Relaxed structures from a DFT study of As on Te's site next to interstitial H in CdTe (F-43m)

They can include metastable forms, forms that only their symmetry keeps from distorting, and reference structures, such as a clean host or a free molecule. Many lattices were held, and may come from another functional. Learned potentials proposed many of the starting structures, and made any amorphous part.

A supercell with the defect (1 As, 32 Cd, 1 H and 31 Te atoms), relaxed in r2SCAN:
65
Lattice="0 0 13.1147 0 13.1149 0 -13.1149 0 0" pbc="T T T"
Cd -6.551 0.011 0.003
Cd -9.813 3.258 0.044
Cd -9.81 9.863 0.012
Cd -3.307 9.863 0.045
Cd -3.204 3.354 0.078
H -0.934 5.61 0.948
Te -4.91 1.644 1.631
Te -8.167 4.914 1.643
Te -1.637 11.499 1.641
Te -11.487 1.648 1.66
Te -11.439 8.224 1.692
Te -4.902 8.178 1.666
Te -8.181 11.485 1.656
As -1.824 4.728 1.83
Cd -0.075 3.351 3.207
Cd -3.204 6.48 3.204
Cd -9.847 0.007 3.281
Cd -3.295 0.018 3.29
Cd -6.541 3.266 3.292
Cd -9.813 6.514 3.3
Cd -6.554 9.826 3.282
Cd -0.044 9.863 3.299
Te -8.197 1.632 4.925
Te -1.632 1.644 4.913
Te -11.487 4.897 4.909
Te -4.91 4.926 4.914
Te -8.201 8.193 4.927
Te -1.654 8.182 4.907
Te -11.475 11.47 4.925
Te -4.92 11.47 4.925
Cd -0.007 0.012 6.545
Cd -3.295 3.268 6.54
Cd -13.108 6.57 6.532
Cd -6.551 6.555 6.547
Cd -3.284 9.827 6.549
Cd -9.847 3.277 6.55
Cd -9.847 9.833 6.565
Cd -6.564 13.112 6.561
Te -11.475 1.632 8.202
Te -4.92 1.633 8.203
Te -8.181 4.902 8.188
Te -1.637 4.917 8.173
Te -11.48 8.187 8.211
Te -4.921 8.194 8.203
Te -8.2 11.468 8.205
Te -1.652 11.487 8.186
Cd -3.284 0.009 9.845
Cd -6.554 3.275 9.846
Cd -0.044 3.259 9.81
Cd -9.81 6.546 9.809
Cd -3.307 6.512 9.81
Cd -6.568 9.832 9.841
Cd -0.016 9.863 9.809
Cd -9.847 13.107 9.84
Te -11.439 4.866 11.449
Te -1.695 8.227 11.445
Te -8.201 1.63 11.479
Te -1.654 1.651 11.49
Te -4.903 4.892 11.494
Te -8.202 8.186 11.486
Te -11.48 11.461 11.485
Te -4.921 11.47 11.479
Cd -12.811 6.867 12.805
Cd -13.108 0.025 13.103
Cd -6.532 6.567 13.106

A supercell with the defect (1 As, 32 Cd, 1 H and 31 Te atoms), relaxed in HSE06:
65
Lattice="0 0 13.1147 0 13.1149 0 -13.1149 0 0" pbc="T T T"
Cd -6.552 0.01 0.002
Cd -9.817 3.261 0.043
Cd -9.805 9.868 0.006
Cd -3.304 9.86 0.044
Cd -3.211 3.346 0.081
H -0.937 5.6 0.958
Te -4.915 1.64 1.636
Te -8.169 4.915 1.643
Te -1.638 11.498 1.641
Te -11.489 1.65 1.659
Te -11.435 8.229 1.684
Te -4.901 8.178 1.664
Te -8.181 11.485 1.656
As -1.831 4.72 1.838
Cd -0.079 3.341 3.216
Cd -3.211 6.477 3.212
Cd -9.848 0.008 3.279
Cd -3.297 0.013 3.291
Cd -6.545 3.265 3.293
Cd -9.817 6.515 3.297
Cd -6.553 9.824 3.281
Cd -0.042 9.86 3.295
Te -8.2 1.631 4.926
Te -1.637 1.638 4.919
Te -11.488 4.898 4.908
Te -4.915 4.922 4.918
Te -8.201 8.192 4.924
Te -1.653 8.182 4.905
Te -11.476 11.47 4.923
Te -4.922 11.467 4.926
Cd -0.005 0.01 6.548
Cd -9.848 3.278 6.55
Cd -3.297 3.267 6.544
Cd -13.108 6.568 6.533
Cd -6.552 6.556 6.548
Cd -3.282 9.825 6.549
Cd -9.844 9.834 6.561
Cd -6.564 13.111 6.562
Te -11.476 1.635 8.202
Te -4.922 1.632 8.205
Te -8.181 4.902 8.187
Te -1.638 4.917 8.174
Te -11.478 8.19 8.206
Te -4.919 8.193 8.202
Te -8.201 11.468 8.205
Te -1.653 11.487 8.185
Cd -3.283 0.009 9.847
Cd -6.553 3.277 9.849
Cd -0.042 3.262 9.813
Cd -3.304 6.514 9.813
Cd -9.804 6.551 9.804
Cd -6.563 9.833 9.839
Cd -0.01 9.868 9.804
Cd -9.844 13.112 9.839
Te -11.435 4.874 11.443
Te -1.689 8.234 11.439
Te -8.201 1.634 11.481
Te -1.653 1.652 11.49
Te -4.901 4.894 11.495
Te -8.197 8.188 11.484
Te -11.478 11.466 11.483
Te -4.919 11.47 11.48
Cd -12.804 6.877 12.796
Cd -13.109 0.025 13.104
Cd -6.532 6.565 13.107

A supercell with the defect (1 As, 32 Cd, 1 H and 31 Te atoms), relaxed in PBEsol:
65
Lattice="0 0 13.1147 0 13.1149 0 -13.1149 0 0" pbc="T T T"
Cd -6.554 0.008 0.003
Cd -9.817 3.262 0.041
Cd -9.806 9.866 0
Cd -3.305 9.86 0.042
Cd -3.213 3.342 0.086
H -0.927 5.606 0.952
Te -4.917 1.638 1.638
Te -8.169 4.914 1.644
Te -1.638 11.498 1.64
Te -11.489 1.65 1.66
Te -11.432 8.232 1.684
Te -4.898 8.174 1.666
Te -8.182 11.482 1.655
As -1.835 4.71 1.848
Cd -0.079 3.335 3.222
Cd -3.214 6.472 3.216
Cd -9.848 0.008 3.276
Cd -3.299 0.011 3.291
Cd -6.549 3.264 3.294
Cd -9.817 6.516 3.296
Cd -6.553 9.824 3.278
Cd -0.042 9.86 3.294
Te -8.201 1.631 4.927
Te -1.641 1.636 4.921
Te -11.489 4.898 4.908
Te -4.918 4.919 4.92
Te -8.199 8.191 4.924
Te -1.653 8.181 4.904
Te -11.477 11.472 4.921
Te -4.923 11.466 4.926
Cd -0.006 0.009 6.549
Cd -9.848 3.281 6.55
Cd -3.298 3.267 6.546
Cd -13.109 6.57 6.533
Cd -6.555 6.555 6.55
Cd -3.281 9.827 6.548
Cd -9.843 9.837 6.557
Cd -6.564 13.113 6.56
Te -11.477 1.636 8.2
Te -4.923 1.631 8.206
Te -8.182 4.903 8.19
Te -1.638 4.917 8.174
Te -11.475 8.191 8.203
Te -4.918 8.193 8.201
Te -8.199 11.469 8.203
Te -1.651 11.485 8.187
Cd -9.843 0.001 9.836
Cd -3.281 0.01 9.845
Cd -6.553 3.28 9.849
Cd -0.042 3.264 9.812
Cd -3.305 6.515 9.813
Cd -9.806 6.557 9.806
Cd -6.562 9.836 9.837
Cd -0.004 9.867 9.805
Te -11.432 4.874 11.441
Te -1.689 8.237 11.436
Te -8.199 1.634 11.481
Te -1.653 1.654 11.491
Te -4.899 4.892 11.498
Te -8.192 8.19 11.483
Te -11.475 11.47 11.481
Te -4.918 11.472 11.48
Cd -12.811 6.871 12.802
Cd -13.11 0.025 13.103
Cd -6.532 6.565 13.107

A supercell with the defect (1 As, 32 Cd, 1 H and 31 Te atoms), relaxed in RPBE:
65
Lattice="0 0 13.1147 0 13.1149 0 -13.1149 0 0" pbc="T T T"
Cd -9.813 9.859 0.024
Cd -9.811 3.258 0.054
Cd -3.198 3.356 0.067
Cd -3.31 9.866 0.056
H -0.918 5.62 0.938
Te -4.906 1.648 1.624
Te -8.158 4.916 1.641
Te -1.635 11.507 1.638
Te -11.486 1.644 1.664
Te -11.442 8.221 1.704
Te -4.907 8.179 1.672
Te -8.178 11.488 1.655
As -1.82 4.73 1.827
Cd -0.064 3.353 3.205
Cd -3.198 6.49 3.202
Cd -9.844 0.003 3.285
Cd -3.295 0.024 3.288
Cd -6.535 3.266 3.292
Cd -9.811 6.504 3.299
Cd -6.56 9.829 3.288
Cd -0.051 9.865 3.298
Te -8.195 1.634 4.924
Te -1.626 1.648 4.91
Te -11.486 4.893 4.914
Te -4.907 4.934 4.91
Te -8.207 8.194 4.928
Te -1.657 8.185 4.912
Te -11.474 11.466 4.926
Te -4.919 11.473 4.923
Cd -0.001 0.014 6.543
Cd -3.295 3.269 6.534
Cd -13.101 6.577 6.532
Cd -6.549 6.561 6.544
Cd -9.844 3.273 6.555
Cd -9.85 9.83 6.572
Cd -3.289 9.83 6.554
Cd -6.562 13.113 6.56
Te -11.474 1.632 8.206
Te -4.918 1.635 8.2
Te -8.178 4.903 8.184
Te -1.635 4.919 8.165
Te -11.48 8.186 8.221
Te -4.923 8.195 8.207
Te -8.199 11.469 8.204
Te -1.651 11.49 8.182
Cd -3.289 0.003 9.842
Cd -6.56 3.27 9.844
Cd -0.051 3.259 9.808
Cd -9.813 6.533 9.814
Cd -3.31 6.501 9.807
Cd -6.575 9.828 9.845
Cd -0.029 9.859 9.813
Cd -9.85 13.1 9.843
Te -1.713 8.227 11.445
Te -8.207 1.63 11.479
Te -1.657 1.646 11.487
Te -11.442 4.854 11.451
Te -4.907 4.886 11.493
Te -8.21 8.184 11.488
Te -11.48 11.451 11.486
Te -4.923 11.465 11.478
Cd -12.805 6.881 12.792
Cd -13.101 0.026 13.096
Cd -6.549 0.013 13.112
Cd -6.529 6.573 13.1
